Relaxed crystal structures

Ba3Y2O6 (I4/mmm), relaxed in HSE06:
{"group": "I4/mmm", "cell": {"a": 4.364, "c": 21.458}, "sites": [["Ba", "2a", 0, 0, 0], ["Ba", "4e", 0, 0, 0.1832], ["Y", "4e", 0, 0, 0.3984], ["O", "4e", 0, 0, 0.3], ["O", "8g", 0, 0.5, 0.0827]]}

Sr3In2O6 (I4/mmm), relaxed in HSE06:
{"group": "I4/mmm", "cell": {"a": 4.113, "c": 20.399}, "sites": [["Sr", "2a", 0, 0, 0], ["Sr", "4e", 0, 0, 0.1831], ["In", "4e", 0, 0, 0.3991], ["O", "4e", 0, 0, 0.2982], ["O", "8g", 0, 0.5, 0.0807]]}
